Relaxed structures from a DFT study of Mo on In's site in InAl7N8 (Cm)

They can include metastable forms and reference structures, such as a clean host or a free molecule. Learned potentials proposed many of the starting structures, and made any amorphous part.

A periodic cell (Al28In3MoN32, charge +3), relaxed in r2SCAN:
64
Lattice="-5.0701 6.3149 5.4776 5.0701 6.3149 -5.4776 -5.1002 6.3149 -5.4806" pbc="T T T"
Al 0 11.058 -8.145
N -0.721 9.497 -7.465
Al -2.605 9.486 -7.318
Al -2.522 12.63 -7.301
N -0.593 12.629 -7.287
Al -2.605 15.773 -7.318
N -3.242 6.315 -5.472
Al -0.06 6.315 -5.455
N 1.902 6.315 -5.452
Mo 5.051 6.315 -5.463
Al -5.079 9.522 -5.498
N -3.16 9.483 -5.46
In -0.013 9.483 -5.487
N 2.119 9.452 -5.462
In -5.091 12.63 -5.478
N -2.979 12.629 -5.477
Al -5.078 15.737 -5.497
N -3.16 15.777 -5.46
N -5.686 7.848 -4.569
N -5.685 17.412 -4.569
N -0.711 7.777 -4.49
Al 2.461 7.88 -4.528
Al -2.565 7.962 -4.49
N -5.745 10.908 -4.468
Al -2.543 11.073 -4.519
Al -2.543 14.186 -4.519
N -5.745 14.351 -4.468
N -0.661 11.175 -4.43
N -3.186 4.715 -2.709
Al -0.025 4.77 -2.739
N 1.907 4.758 -2.733
Al -5.071 7.886 -2.667
N -3.186 7.915 -2.709
Al -0.026 7.86 -2.739
N 1.906 7.872 -2.733
Al -5.099 11.025 -2.726
N -3.169 11.047 -2.702
Al 0.024 11.004 -2.729
Al -5.099 14.235 -2.726
N -3.169 14.212 -2.702
N -0.711 6.315 -1.96
N -5.791 9.447 -1.987
Al -7.593 12.629 -1.903
Al -2.498 3.149 -1.818
N -0.576 3.166 -1.822
Al -2.589 6.315 -1.815
Al -2.498 9.481 -1.818
N -0.576 9.463 -1.821
N -5.695 12.63 -1.815
Al -2.678 12.63 -1.812
N -0.634 12.63 -1.752
N -3.137 6.315 0.032
In -5.082 9.462 -0.01
N -2.951 9.493 0.015
Al -5.085 6.315 0.059
Al -2.524 4.728 0.946
Al -2.524 7.902 0.946
Al -2.609 11.064 0.949
N -5.731 7.77 1.048
Al -7.635 10.984 0.987
N -5.781 11.168 0.988
Al -5.046 7.941 2.749
N -3.162 4.746 2.767
N -3.161 7.883 2.767

A periodic cell (Al28In3MoN32, charge +1, atomic moments summing to 1.8 μB), relaxed in r2SCAN:
64
Lattice="-5.0701 6.3149 5.4776 5.0701 6.3149 -5.4776 -5.1002 6.3149 -5.4806" pbc="T T T"
Al -0.012 11.043 -8.185
N -0.728 9.485 -7.452
Al -2.614 9.479 -7.311
Al -2.516 12.629 -7.305
N -0.59 12.63 -7.294
Al -2.614 15.781 -7.311
N -3.137 6.315 -5.466
N 1.948 6.315 -5.452
Al -5.092 9.488 -5.463
N -3.158 9.479 -5.456
In -0.01 9.473 -5.486
N 2.112 9.465 -5.467
In -5.086 12.63 -5.483
N -2.973 12.63 -5.475
Al -5.092 15.771 -5.463
N -3.158 15.78 -5.457
Al -0.036 6.315 -5.447
Al -0.025 12.629 -5.433
N -0.693 7.776 -4.479
N -5.713 7.945 -4.507
Al -2.577 7.895 -4.524
Al 2.524 7.9 -4.519
N -5.748 10.926 -4.469
Al -2.543 11.058 -4.523
N -0.663 11.167 -4.451
Al -2.543 14.202 -4.523
N -5.748 14.333 -4.469
N -5.713 17.314 -4.507
N -3.182 4.716 -2.709
Al -0.025 4.76 -2.733
N 1.901 4.756 -2.724
Al -5.082 7.901 -2.708
N -3.181 7.914 -2.709
Al -0.025 7.87 -2.732
N 1.901 7.874 -2.723
Al -5.106 11.032 -2.724
N -3.182 11.039 -2.711
Al 0.005 11.047 -2.723
Al -5.106 14.228 -2.723
N -3.182 14.22 -2.71
N -0.714 6.315 -1.96
N -5.798 9.46 -1.974
N -0.681 12.63 -1.885
Al -2.498 3.155 -1.825
N -0.575 3.159 -1.818
Al -2.598 6.315 -1.822
Al -2.498 9.475 -1.823
N -0.575 9.47 -1.818
Al -7.615 12.63 -1.826
N -5.685 12.63 -1.81
Al -2.622 12.629 -1.834
N -3.144 6.314 0.03
In -5.079 9.472 -0.008
N -2.958 9.479 0.011
Mo -0.086 12.629 -0.002
Al -2.528 4.733 0.954
N -5.733 7.777 1.027
Al -2.527 7.896 0.953
Al -7.647 11.049 0.953
Al -2.546 11.045 0.958
N -5.763 11.168 0.999
N -3.165 4.75 2.765
Al -5.064 7.897 2.754
N -3.164 7.881 2.765

A periodic cell (Al28In3MoN32, charge -1), relaxed in r2SCAN:
64
Lattice="-5.0701 6.3149 5.4776 5.0701 6.3149 -5.4776 -5.1002 6.3149 -5.4806" pbc="T T T"
Al 0.009 11.035 -8.181
N -0.72 9.483 -7.421
Al -2.605 9.493 -7.312
Al -2.497 12.639 -7.329
N -0.573 12.638 -7.285
Al -2.605 15.784 -7.312
N -3.24 6.324 -5.451
Mo 4.551 6.323 -5.457
In 0.005 9.447 -5.463
N -3.139 9.508 -5.462
N 2.119 9.467 -5.457
In -5.054 12.639 -5.486
N -2.943 12.638 -5.477
N -3.139 15.769 -5.462
Al -0.054 6.324 -5.446
Al -5.067 9.493 -5.447
Al -5.066 15.783 -5.447
N -0.737 7.776 -4.467
Al -2.652 7.865 -4.539
Al 2.612 7.874 -4.521
N -5.738 10.957 -4.474
Al -2.519 11.061 -4.519
N -0.641 11.161 -4.458
Al -2.519 14.215 -4.52
N -5.738 14.32 -4.474
N -5.681 8.085 -4.43
N -5.678 17.191 -4.429
N -3.164 4.721 -2.679
Al -0.028 4.767 -2.74
N 1.896 4.768 -2.722
Al -5.062 7.926 -2.705
N -3.164 7.926 -2.678
Al -0.028 7.88 -2.739
N 1.896 7.88 -2.723
Al -5.119 11.046 -2.718
N -3.197 11.041 -2.72
Al 0.015 11.076 -2.708
Al -5.119 14.231 -2.717
N -3.197 14.237 -2.721
N -0.705 6.323 -1.952
N -0.721 12.639 -2.003
N -5.79 9.479 -1.944
Al -2.49 3.153 -1.81
N -0.568 3.169 -1.813
Al -2.591 6.323 -1.814
Al -2.49 9.495 -1.811
N -0.568 9.479 -1.813
Al -7.681 12.638 -1.763
N -5.722 12.639 -1.807
Al -2.601 12.639 -1.843
N -3.136 6.325 0.04
In -5.065 9.515 0.015
N -2.95 9.496 0.021
N -3.184 12.639 -0.01
Al -5.085 6.323 0.05
Al -7.721 11.097 0.937
Al -2.516 4.735 0.959
N -5.711 7.8 1.019
Al -2.516 7.913 0.96
Al -2.456 11.088 0.957
N -5.806 11.187 1.01
N -3.156 4.749 2.764
Al -5.055 7.887 2.769
N -3.156 7.898 2.765

A periodic cell (Al28In3MoN32, charge -1, atomic moments summing to 1.6 μB), relaxed in r2SCAN:
64
Lattice="-5.0701 6.3149 5.4776 5.0701 6.3149 -5.4776 -5.1002 6.3149 -5.4806" pbc="T T T"
Al -0.044 11.08 -8.222
N -0.719 9.498 -7.45
Al -2.604 9.498 -7.32
Al -2.513 12.642 -7.29
Al -2.618 15.793 -7.299
N -0.591 12.638 -7.242
N -2.933 6.319 -5.475
Al -0.081 6.322 -5.457
N 1.862 6.324 -5.461
Al -5.098 9.336 -5.482
N -3.132 9.498 -5.46
In -0.003 9.482 -5.492
N 2.111 9.458 -5.467
In -5.091 12.623 -5.477
N -2.975 12.642 -5.46
Al -5.111 15.904 -5.451
N -3.15 15.79 -5.447
N -0.674 7.799 -4.463
Al -2.557 7.912 -4.54
Al 2.525 7.865 -4.514
N -5.736 10.89 -4.499
Al -2.54 11.064 -4.522
N -0.655 11.162 -4.45
Al -2.534 14.215 -4.51
N -5.726 14.362 -4.506
N -5.761 17.361 -4.463
N -5.786 7.902 -4.432
Al -5.11 14.252 -2.752
N -3.195 4.73 -2.711
Al -0.027 4.772 -2.728
N 1.89 4.78 -2.71
Al -5.117 7.885 -2.717
N -3.196 7.919 -2.719
Al -0.027 7.882 -2.717
N 1.885 7.882 -2.7
Al -5.115 11.017 -2.749
N -3.205 11.034 -2.722
Al -0.017 11.054 -2.697
N -3.198 14.237 -2.712
N -0.724 6.327 -1.957
N -5.801 9.465 -1.957
N -0.782 12.604 -1.989
N -5.671 12.638 -1.858
Al -2.506 3.169 -1.828
N -0.604 3.201 -1.84
Al -2.609 6.323 -1.831
Al -2.507 9.483 -1.834
N -0.593 9.465 -1.825
Al -2.655 12.63 -1.824
Al -7.603 12.665 -1.845
N -3.131 6.322 0.03
In -5.069 9.474 0.008
N -2.955 9.507 -0.004
Al -5.09 6.326 0.075
Al -2.511 4.721 0.946
Al -2.501 7.929 0.928
Al -7.64 11.058 0.95
Al -2.511 11.097 0.951
N -5.754 11.167 1.009
N -5.718 7.794 1.053
N -3.126 7.918 2.718
N -3.164 4.76 2.758
Al -5.054 7.883 2.838
Mo -4.936 6.431 5.261

A periodic cell (Al28In3MoN32, charge -1, atomic moments summing to 3.1 μB), relaxed in r2SCAN:
64
Lattice="-5.0701 6.3149 5.4776 5.0701 6.3149 -5.4776 -5.1002 6.3149 -5.4806" pbc="T T T"
Al -0.037 11.069 -8.212
N -0.725 9.494 -7.442
Al -2.609 9.487 -7.313
Al -2.508 12.639 -7.295
N -0.589 12.64 -7.256
Al -2.61 15.793 -7.308
N -2.973 6.327 -5.464
Al -0.064 6.325 -5.456
N 1.896 6.326 -5.459
Al -5.1 9.393 -5.467
N -3.141 9.491 -5.456
In 0.001 9.48 -5.485
N 2.115 9.462 -5.475
In -5.081 12.637 -5.482
N -2.966 12.64 -5.463
N -3.146 15.792 -5.454
Al -5.105 15.881 -5.463
Al -0.023 12.638 -5.406
N -0.676 7.793 -4.467
Al -2.564 7.901 -4.531
Al 2.547 7.887 -4.515
N -5.735 10.918 -4.499
Al -2.532 11.06 -4.518
Al -2.532 14.219 -4.517
N -5.734 14.357 -4.5
N -5.757 17.317 -4.454
N -5.759 7.965 -4.432
N -0.649 11.158 -4.448
N -3.191 4.73 -2.711
Al -0.025 4.769 -2.727
N 1.894 4.773 -2.711
Al -5.104 7.899 -2.719
N -3.188 7.921 -2.709
Al -0.024 7.882 -2.724
N 1.893 7.878 -2.707
Al -5.119 11.025 -2.744
N -3.209 11.033 -2.722
Al 0.001 11.075 -2.672
Al -5.118 14.25 -2.746
N -3.206 14.244 -2.721
N -0.718 6.325 -1.959
N -5.796 9.471 -1.953
N -0.803 12.624 -2.039
Al -2.504 3.167 -1.833
N -0.596 3.193 -1.833
Al -2.605 6.324 -1.83
Al -2.503 9.484 -1.831
N -0.592 9.461 -1.829
Al -7.622 12.64 -1.824
N -5.675 12.639 -1.845
Al -2.657 12.636 -1.843
N -3.135 6.324 0.027
In -5.07 9.482 0.005
N -2.956 9.501 0.001
Al -2.511 4.728 0.939
Al -2.511 7.92 0.938
Al -7.639 11.068 0.947
N -5.72 7.8 1.036
Al -2.514 11.079 0.955
N -5.75 11.174 1.01
N -3.144 4.748 2.738
N -3.141 7.901 2.736
Al -5.068 7.88 2.819
Mo -5.027 6.359 5.292

A periodic cell (Al28In3MoN32, charge -3), relaxed in r2SCAN:
64
Lattice="-5.0701 6.3149 5.4776 5.0701 6.3149 -5.4776 -5.1002 6.3149 -5.4806" pbc="T T T"
Al -0.036 11.12 -8.298
N -0.724 9.52 -7.468
Al -2.61 9.507 -7.33
Al -2.513 12.64 -7.299
Al -2.61 15.772 -7.331
N -0.593 12.639 -7.247
Al -0.301 6.325 -5.463
N 1.711 6.325 -5.457
Al -5.097 9.307 -5.463
N 2.075 9.44 -5.485
In -0.032 9.522 -5.487
N -3.128 9.554 -5.463
In -5.092 12.64 -5.476
N -2.975 12.639 -5.465
N -3.127 15.726 -5.464
Al -5.096 15.973 -5.463
Al 2.501 7.829 -4.558
N -5.84 7.9 -4.505
Al -2.601 7.952 -4.508
N -5.733 10.888 -4.53
Al -2.524 11.089 -4.497
Al -2.525 14.19 -4.497
N -5.734 14.392 -4.53
N -5.84 17.379 -4.504
N -0.698 7.862 -4.428
N -0.646 11.195 -4.396
Al -5.107 7.844 -2.821
Al -5.121 11.014 -2.771
Al -5.121 14.266 -2.771
N -3.179 4.695 -2.658
Al -0.029 4.743 -2.711
N 1.875 4.785 -2.709
Al -0.03 7.907 -2.709
N 1.874 7.864 -2.709
N -3.18 7.955 -2.659
N -3.218 11.043 -2.718
N -3.217 14.235 -2.718
Al -0.005 11.155 -2.569
N -0.722 6.324 -1.961
N -5.794 9.444 -1.99
Al -7.64 12.64 -1.943
N -5.688 12.64 -1.947
Al -2.502 3.134 -1.814
N -0.589 3.161 -1.811
Al -2.611 6.326 -1.836
Al -2.502 9.515 -1.814
N -0.589 9.489 -1.81
Al -2.662 12.639 -1.766
N -0.834 12.64 -1.84
N -7.62 12.64 -0.054
N -3.126 6.324 0.026
In -5.102 9.442 -0.009
N -2.996 9.525 -0.007
Mo -9.528 12.64 -0.023
Al -5.087 6.325 0.081
Al -2.511 4.69 0.907
Al -2.512 7.959 0.905
Al -2.569 11.136 0.919
Al -7.671 11.012 0.97
N -5.768 11.102 1.049
N -5.717 7.77 1.082
N -3.142 4.707 2.681
N -3.142 7.943 2.68
Al -5.075 7.81 2.908

A periodic cell (Al28In3MoN32, charge -3, atomic moments summing to 1.4 μB), relaxed in r2SCAN:
64
Lattice="-5.0701 6.3149 5.4776 5.0701 6.3149 -5.4776 -5.1002 6.3149 -5.4806" pbc="T T T"
Al -0.029 11.125 -8.283
N -0.72 9.517 -7.471
Al -2.608 9.502 -7.324
Al -2.516 12.64 -7.292
Al -2.608 15.777 -7.324
N -0.597 12.64 -7.233
Mo -4.599 6.325 -5.482
Al -0.307 6.325 -5.473
N 1.723 6.325 -5.463
Al -5.093 9.282 -5.46
N 2.073 9.445 -5.478
N -3.126 9.535 -5.463
In -0.037 9.504 -5.49
In -5.09 12.64 -5.465
N -2.973 12.64 -5.456
N -3.125 15.745 -5.463
Al -5.092 15.998 -5.46
Al 2.477 7.832 -4.541
N -5.87 7.889 -4.474
Al -2.623 7.895 -4.533
N -5.728 10.875 -4.532
Al -2.521 11.075 -4.503
Al -2.521 14.204 -4.503
N -5.728 14.404 -4.532
N -5.871 17.391 -4.474
N -0.701 7.851 -4.424
N -0.642 11.185 -4.414
Al -5.098 7.839 -2.805
Al -5.099 11.008 -2.779
Al -5.099 14.272 -2.78
N -3.172 4.705 -2.658
Al -0.042 4.746 -2.703
N 1.862 4.783 -2.696
N -3.172 7.944 -2.658
Al -0.041 7.903 -2.703
N 1.863 7.867 -2.696
N -3.196 11.038 -2.718
N -3.196 14.241 -2.717
Al -0.008 11.131 -2.606
N -5.789 9.447 -1.993
N -5.64 12.64 -1.972
N -0.723 6.325 -1.947
Al -7.577 12.639 -1.943
N -0.798 12.639 -1.894
Al -2.5 3.146 -1.813
N -0.592 3.158 -1.808
Al -2.608 6.325 -1.824
Al -2.5 9.504 -1.813
N -0.592 9.491 -1.808
Al -2.639 12.639 -1.776
N -7.612 12.64 -0.122
N -3.121 6.324 0.037
In -5.107 9.461 -0.013
N -2.997 9.519 0
Al -5.083 6.324 0.08
Al -2.508 4.691 0.918
Al -2.508 7.958 0.918
Al -7.694 11.07 0.945
Al -2.594 11.132 0.937
N -5.712 7.779 1.064
N -5.771 11.114 1.053
N -3.142 4.726 2.7
N -3.143 7.923 2.7
Al -5.079 7.833 2.871

A periodic cell (Al28In3MoN32, charge -3, atomic moments summing to 2.8 μB), relaxed in r2SCAN:
64
Lattice="-5.0701 6.3149 5.4776 5.0701 6.3149 -5.4776 -5.1002 6.3149 -5.4806" pbc="T T T"
Al -0.046 11.107 -8.26
N -0.717 9.508 -7.45
Al -2.602 9.501 -7.32
Al -2.514 12.64 -7.289
Al -2.601 15.779 -7.32
N -0.594 12.64 -7.23
Al -0.259 6.325 -5.463
N 1.742 6.325 -5.454
Al -5.076 9.269 -5.476
N -3.101 9.537 -5.457
In -0.027 9.512 -5.476
N 2.079 9.455 -5.491
In -5.085 12.64 -5.471
N -2.967 12.64 -5.455
N -3.101 15.741 -5.458
Al -5.076 16.012 -5.475
Al -2.591 7.905 -4.555
Al 2.482 7.846 -4.537
N -5.716 10.88 -4.535
Al -2.516 11.08 -4.496
Al -2.516 14.199 -4.496
N -5.716 14.4 -4.535
N -0.678 7.845 -4.432
N -5.875 7.936 -4.437
N -0.635 11.189 -4.4
N -5.876 17.344 -4.436
Al -5.116 7.858 -2.783
Al -5.111 11.011 -2.776
Al -5.111 14.269 -2.776
N -3.187 4.721 -2.704
Al -0.037 4.75 -2.706
N 1.866 4.781 -2.691
N -3.187 7.929 -2.704
Al -0.037 7.899 -2.705
N 1.866 7.869 -2.691
N -3.21 11.035 -2.718
N -3.21 14.244 -2.718
Al 0.008 11.12 -2.589
N -0.726 6.325 -1.953
N -5.786 9.456 -1.973
Al -7.602 12.64 -1.898
N -5.657 12.64 -1.938
N -0.847 12.639 -1.92
Al -2.508 3.157 -1.83
N -0.605 3.176 -1.821
Al -2.61 6.325 -1.842
Al -2.508 9.493 -1.83
N -0.605 9.474 -1.821
Al -2.678 12.639 -1.782
Mo -9.811 12.639 -0.122
N -7.679 12.64 -0.056
N -3.116 6.325 0.023
In -5.098 9.451 0.001
N -2.991 9.509 -0.013
Al -5.077 6.325 0.089
Al -2.493 4.696 0.913
Al -2.493 7.953 0.913
Al -7.662 11.059 0.922
Al -2.589 11.118 0.941
N -5.749 11.119 1.045
N -5.705 7.775 1.078
N -3.123 4.725 2.698
N -3.124 7.925 2.698
Al -5.062 7.843 2.888

A periodic cell (Al28In3MoN32, charge -2, atomic moments summing to 0.8 μB), relaxed in r2SCAN:
64
Lattice="-5.0701 6.3149 5.4776 5.0701 6.3149 -5.4776 -5.1002 6.3149 -5.4806" pbc="T T T"
Al -0.058 11.095 -8.256
N -0.729 9.504 -7.457
Al -2.619 9.5 -7.323
Al -2.523 12.64 -7.299
Al -2.618 15.779 -7.323
N -0.599 12.64 -7.244
Al -0.225 6.325 -5.463
N 1.753 6.325 -5.46
Al -5.108 9.316 -5.455
N 2.084 9.449 -5.48
N -3.14 9.541 -5.465
In -0.025 9.508 -5.482
In -5.1 12.64 -5.474
N -2.983 12.639 -5.466
N -3.139 15.737 -5.465
Al -5.107 15.966 -5.455
Al 2.504 7.835 -4.546
N -5.831 7.878 -4.484
Al -2.599 7.944 -4.537
N -5.737 10.888 -4.514
Al -2.533 11.083 -4.508
Al -2.533 14.195 -4.509
N -5.737 14.392 -4.514
N -5.832 17.402 -4.482
N -0.701 7.84 -4.44
N -0.653 11.188 -4.414
Al -5.128 7.869 -2.779
Al -5.095 11.014 -2.766
Al -5.095 14.265 -2.766
N -3.198 4.715 -2.689
Al -0.036 4.751 -2.712
N 1.87 4.777 -2.708
N -3.197 7.936 -2.688
Al -0.036 7.898 -2.711
N 1.87 7.872 -2.708
N -3.191 11.045 -2.715
N -3.191 14.235 -2.715
Al -0.021 11.123 -2.617
N -0.731 6.324 -1.957
N -5.798 9.46 -1.98
Al -7.552 12.639 -1.958
N -5.646 12.64 -1.932
Al -2.506 3.152 -1.821
N -0.593 3.164 -1.813
Al -2.617 6.325 -1.834
Al -2.505 9.498 -1.82
N -0.593 9.485 -1.813
Al -2.619 12.64 -1.769
N -0.761 12.64 -1.843
N -7.702 12.64 -0.103
N -3.129 6.325 0.029
In -5.095 9.457 -0.005
N -2.987 9.516 -0.002
Mo -9.626 12.637 -0.014
Al -5.088 6.324 0.075
Al -2.516 4.701 0.92
Al -2.516 7.949 0.92
Al -7.67 11.02 0.939
Al -2.568 11.131 0.932
N -5.772 11.124 1.037
N -5.723 7.776 1.063
N -3.154 4.737 2.711
N -3.155 7.912 2.712
Al -5.092 7.842 2.859

A periodic cell (Al28In3MoN32, charge -2, atomic moments summing to 2.4 μB), relaxed in r2SCAN:
64
Lattice="-5.0701 6.3149 5.4776 5.0701 6.3149 -5.4776 -5.1002 6.3149 -5.4806" pbc="T T T"
Al -0.041 11.109 -8.267
N -0.722 9.511 -7.466
Al -2.61 9.491 -7.317
Al -2.516 12.638 -7.293
Al -2.606 15.78 -7.321
N -0.598 12.639 -7.243
Al -0.178 6.328 -5.462
N 1.792 6.325 -5.457
Al -5.102 9.333 -5.471
N -3.129 9.512 -5.454
In -0.021 9.512 -5.495
N 2.086 9.46 -5.487
In -5.092 12.636 -5.476
N -2.975 12.641 -5.459
N -3.133 15.771 -5.456
Al -5.103 15.925 -5.466
Al -2.561 7.91 -4.532
Al 2.503 7.86 -4.536
N -5.842 7.954 -4.452
N -5.732 10.896 -4.517
Al -2.53 11.072 -4.505
Al -2.53 14.209 -4.508
N -5.736 14.376 -4.512
N -5.837 17.351 -4.488
N -0.664 7.836 -4.449
N -0.65 11.181 -4.421
Al -5.108 7.864 -2.777
Al -5.107 11.012 -2.763
Al -5.106 14.261 -2.761
N -3.185 4.721 -2.706
Al -0.032 4.758 -2.714
N 1.875 4.774 -2.703
N -3.179 7.932 -2.703
Al -0.03 7.896 -2.714
N 1.875 7.87 -2.699
N -3.204 11.035 -2.716
N -3.201 14.244 -2.718
Al -0.005 11.113 -2.631
N -0.724 6.327 -1.958
N -5.791 9.456 -1.971
Al -7.578 12.63 -1.887
N -5.652 12.638 -1.909
N -0.806 12.631 -1.915
Al -2.508 3.162 -1.829
N -0.601 3.179 -1.827
Al -2.611 6.326 -1.836
Al -2.504 9.491 -1.825
N -0.593 9.477 -1.818
Al -2.648 12.637 -1.797
N -3.128 6.321 0.027
In -5.091 9.457 -0.005
N -2.983 9.502 -0.003
Mo -9.855 12.641 -0.043
N -7.776 12.653 -0.048
Al -5.089 6.323 0.076
Al -2.511 4.705 0.927
Al -2.516 7.935 0.929
Al -7.639 11.065 0.94
Al -2.572 11.107 0.937
N -5.742 11.138 1.029
N -5.72 7.781 1.062
N -3.14 4.737 2.721
N -3.152 7.899 2.728
Al -5.088 7.853 2.856

A periodic cell (Al28In3MoN32, charge -2, atomic moments summing to 3.7 μB), relaxed in r2SCAN:
64
Lattice="-5.0701 6.3149 5.4776 5.0701 6.3149 -5.4776 -5.1002 6.3149 -5.4806" pbc="T T T"
Al -0.032 11.093 -8.262
N -0.723 9.504 -7.454
Al -2.607 9.491 -7.319
Al -2.51 12.64 -7.298
N -0.595 12.64 -7.257
Al -2.607 15.788 -7.319
Al -0.156 6.325 -5.457
N 1.805 6.325 -5.455
Al -5.104 9.382 -5.462
N -3.134 9.506 -5.456
In -0.018 9.507 -5.49
N 2.087 9.47 -5.486
In -5.084 12.64 -5.484
N -2.969 12.64 -5.463
N -3.134 15.774 -5.456
Al -5.104 15.897 -5.462
Al -2.559 7.898 -4.537
Al 2.506 7.871 -4.542
N -5.837 7.998 -4.465
N -5.737 10.92 -4.51
Al -2.529 11.07 -4.506
Al -2.529 14.21 -4.506
N -5.737 14.359 -4.51
N -5.838 17.281 -4.464
N -0.662 7.829 -4.45
N -0.65 11.179 -4.427
Al -5.102 7.872 -2.784
Al -5.111 11.022 -2.756
Al -5.11 14.257 -2.756
N -3.176 4.72 -2.707
Al -0.024 4.754 -2.717
N 1.884 4.775 -2.703
N -3.176 7.929 -2.708
Al -0.023 7.895 -2.717
N 1.884 7.875 -2.704
N -3.206 11.034 -2.719
N -3.206 14.245 -2.719
Al -0.011 11.116 -2.631
N -0.718 6.325 -1.963
N -5.793 9.461 -1.976
N -0.821 12.639 -1.952
Al -7.596 12.64 -1.858
N -5.658 12.64 -1.891
Al -2.504 3.161 -1.829
N -0.592 3.176 -1.821
Al -2.606 6.325 -1.838
Al -2.504 9.489 -1.829
N -0.592 9.473 -1.821
Al -2.651 12.639 -1.802
N -3.135 6.325 0.023
In -5.088 9.458 -0.012
N -2.983 9.495 -0.008
Mo -9.928 12.639 -0.019
N -7.796 12.64 -0.025
Al -5.094 6.325 0.068
Al -2.517 4.719 0.93
Al -2.517 7.931 0.93
Al -7.629 11.067 0.941
Al -2.565 11.093 0.936
N -5.732 11.135 1.028
N -5.72 7.786 1.05
N -3.147 4.746 2.727
N -3.147 7.904 2.727
Al -5.081 7.848 2.846

A periodic cell (Al28In3MoN32, atomic moments summing to 0.9 μB), relaxed in r2SCAN:
64
Lattice="-5.0701 6.3149 5.4776 5.0701 6.3149 -5.4776 -5.1002 6.3149 -5.4806" pbc="T T T"
Al 0.011 11.035 -8.205
N -0.718 9.481 -7.449
Al -2.603 9.476 -7.315
Al -2.498 12.628 -7.313
N -0.574 12.626 -7.293
Al -2.599 15.781 -7.308
N -3.177 6.312 -5.468
N 1.987 6.319 -5.458
Mo 4.762 6.385 -5.513
Al -5.069 9.475 -5.456
N -3.141 9.485 -5.46
In -0.005 9.458 -5.488
N 2.114 9.472 -5.47
In -5.062 12.629 -5.487
N -2.949 12.628 -5.476
Al -5.067 15.787 -5.451
N -3.136 15.771 -5.461
Al -0.024 6.313 -5.448
Al -2.6 7.861 -4.55
N -0.692 7.768 -4.477
Al 2.548 7.92 -4.51
N -5.734 10.933 -4.478
Al -2.524 11.051 -4.525
N -0.645 11.156 -4.463
Al -2.521 14.207 -4.526
N -5.733 14.323 -4.479
N -5.679 17.257 -4.477
N -5.719 8.016 -4.444
N -3.159 4.713 -2.7
Al -0.016 4.754 -2.738
N 1.911 4.757 -2.727
Al -5.06 7.906 -2.698
N -3.161 7.912 -2.706
Al -0.021 7.87 -2.733
N 1.902 7.874 -2.717
Al -5.106 11.03 -2.726
N -3.185 11.032 -2.719
Al 0.025 11.044 -2.729
Al -5.105 14.226 -2.728
N -3.18 14.224 -2.719
N -0.7 6.31 -1.959
N -5.784 9.463 -1.958
N -0.698 12.609 -1.98
Al -2.602 12.63 -1.859
Al -2.485 3.151 -1.824
N -0.563 3.151 -1.816
Al -2.585 6.312 -1.825
Al -2.483 9.475 -1.827
N -0.562 9.468 -1.819
Al -7.639 12.634 -1.788
N -5.681 12.628 -1.81
Al -5.082 6.314 0.043
N -3.131 6.315 0.027
In -5.063 9.487 0.004
N -2.944 9.482 0.005
Al -2.51 7.898 0.947
Al -7.679 11.078 0.935
Al -2.513 4.735 0.951
N -5.712 7.784 1.02
Al -2.471 11.04 0.959
N -5.767 11.174 1.002
N -3.145 4.745 2.759
Al -5.043 7.877 2.759
N -3.145 7.882 2.753

A periodic cell (Al28In3MoN32, atomic moments summing to 2.4 μB), relaxed in r2SCAN:
64
Lattice="-5.0701 6.3149 5.4776 5.0701 6.3149 -5.4776 -5.1002 6.3149 -5.4806" pbc="T T T"
Al -0.027 11.046 -8.169
N -0.727 9.48 -7.427
Al -2.616 9.477 -7.299
Al -2.509 12.633 -7.304
N -0.587 12.635 -7.276
Al -2.603 15.781 -7.323
N -3.044 6.328 -5.47
Al -0.035 6.319 -5.453
N 1.931 6.311 -5.453
In 0.008 9.48 -5.46
N 2.126 9.461 -5.475
In -5.079 12.647 -5.487
N -2.964 12.63 -5.472
N -3.132 15.772 -5.463
Al -5.085 15.853 -5.489
Al -5.104 9.449 -5.447
N -3.154 9.486 -5.449
Al -0.018 12.629 -5.419
N -0.686 7.776 -4.483
N -5.697 7.929 -4.521
Al -2.568 7.907 -4.521
Al 2.588 7.882 -4.537
N -5.732 10.934 -4.485
Al -2.525 11.059 -4.514
Al -2.536 14.204 -4.525
N -5.734 14.36 -4.484
N -0.644 11.171 -4.42
N -5.766 17.293 -4.447
Al -5.096 7.894 -2.756
N -3.186 4.72 -2.721
Al -0.02 4.759 -2.729
N 1.897 4.756 -2.708
N -3.186 7.912 -2.712
Al -0.016 7.869 -2.743
N 1.912 7.87 -2.733
Al -5.098 11.032 -2.736
N -3.179 11.044 -2.708
Al -5.103 14.242 -2.734
N -3.186 14.229 -2.718
Al 0.017 11.074 -2.639
N -0.712 6.314 -1.964
N -5.787 9.462 -1.983
N -0.716 12.667 -1.916
Al -2.495 3.157 -1.83
N -0.575 3.17 -1.822
Al -2.599 6.32 -1.83
N -0.594 9.439 -1.838
Al -2.499 9.469 -1.829
Al -7.595 12.619 -1.835
N -5.67 12.634 -1.826
Al -2.617 12.641 -1.826
Mo 0.051 12.453 -0.08
N -3.133 6.319 0.026
In -5.077 9.467 -0.02
N -2.96 9.485 0.01
Al -2.512 4.731 0.942
Al -2.513 7.905 0.948
Al -7.627 11.043 0.938
N -5.727 7.784 1.027
Al -2.556 11.055 0.966
N -5.745 11.166 0.999
N -3.136 4.746 2.745
Al -5.075 7.904 2.76
N -3.162 7.879 2.766
